Relaxed point defects in Cs4BeTi3AsGa3O16 (P1)

Each is one defect in a periodic cell, named by the atoms that it adds and removes. Nearby atoms may have rearranged, and its site needn't be the most stable one. Unless it was free, the lattice is the bulk crystal's, which may come from another functional.

One O vacancy (As3Be3Cs12Ga9O47Ti9), relaxed in HSE06:
83
Lattice="9.4834 5.5918 0.1001 0.0058 5.5706 -9.6675 -9.4865 5.6081 9.6314" pbc="T T T"
Ti 1.801 6.922 -8.684
O 0.028 7.063 -8.332
Cs 4.704 9.737 -7.617
O 2.675 7.325 -7.183
Cs 0.212 4.035 -6.71
Be 2.449 7.145 -5.66
As -2.992 7.15 -5.688
As 6.565 7.133 -5.429
O -2.189 5.708 -5.278
O 4.887 12.697 -5.227
O 2.237 5.74 -5.062
O 2.543 11.3 -5.076
O -2.153 8.359 -4.804
O 2.256 8.405 -4.781
O 7.56 8.392 -4.629
O 4.89 9.635 -4.406
Ti 3.096 4.395 -4.212
Ti 3.112 9.881 -4.176
Ga 6.64 9.896 -4.076
Ga -2.844 9.973 -4.141
Cs 0.246 6.971 -2.962
Cs 0.42 12.535 -3.047
O -2.237 10.336 -2.487
O 2.798 4.554 -2.418
O -2.506 4.746 -2.448
O 2.802 10.188 -2.413
Cs -4.701 7.056 -2.073
Cs 4.823 6.957 -1.873
O 0.092 4.278 -1.25
O 0.198 9.887 -1.1
Ga -7.699 9.756 -0.951
Ga 1.893 4.15 -0.888
Ti -1.662 4.201 -0.933
Ti -1.556 9.791 -0.892
Ga 2.006 9.752 -0.837
O -2.038 8.088 -0.507
O 2.309 2.445 -0.365
O 7.305 8.126 -0.373
O 2.355 13.666 -0.421
O 2.431 8.045 -0.348
O -2.225 13.649 -0.283
O -2.085 5.288 0.45
O 2.339 5.262 0.497
O 7.198 5.302 0.487
O -7.259 10.846 0.457
O -2.105 10.827 0.481
O 2.497 10.897 0.496
Ga -1.577 6.984 0.874
Ti 1.95 6.957 1.026
Ga 7.76 6.961 0.961
Ga -1.611 12.507 1.014
Ti 1.964 12.566 0.981
O 0.185 12.609 1.325
O 0.161 7.103 1.387
Cs -4.817 9.896 1.934
Cs 4.68 9.915 2.157
O -2.743 1.926 2.348
O -6.618 7.428 2.327
O -2.645 7.558 2.324
O 2.875 7.342 2.471
O -2.485 13.049 2.545
Cs 0.239 4.244 2.932
Cs 0.303 9.804 2.998
Be -6.41 7.184 3.907
As -2.975 7.183 3.936
Be 3.058 7.163 4.062
O -4.591 7.147 4.227
O -2.21 5.702 4.313
O -6.935 5.751 4.414
O -1.92 11.319 4.619
O -6.937 8.438 4.792
O -2.177 8.343 4.899
O 2.493 8.424 4.902
O -4.62 10.177 5.094
O -4.619 4.354 5.535
Ga -2.873 9.993 5.499
Ti 3.072 9.988 5.552
Cs -9.086 6.992 6.477
O -6.983 4.747 7.15
O -2.671 10.072 7.295
Cs -4.716 7.096 7.597
O -0.035 9.831 8.535
Ti -1.781 9.727 8.831
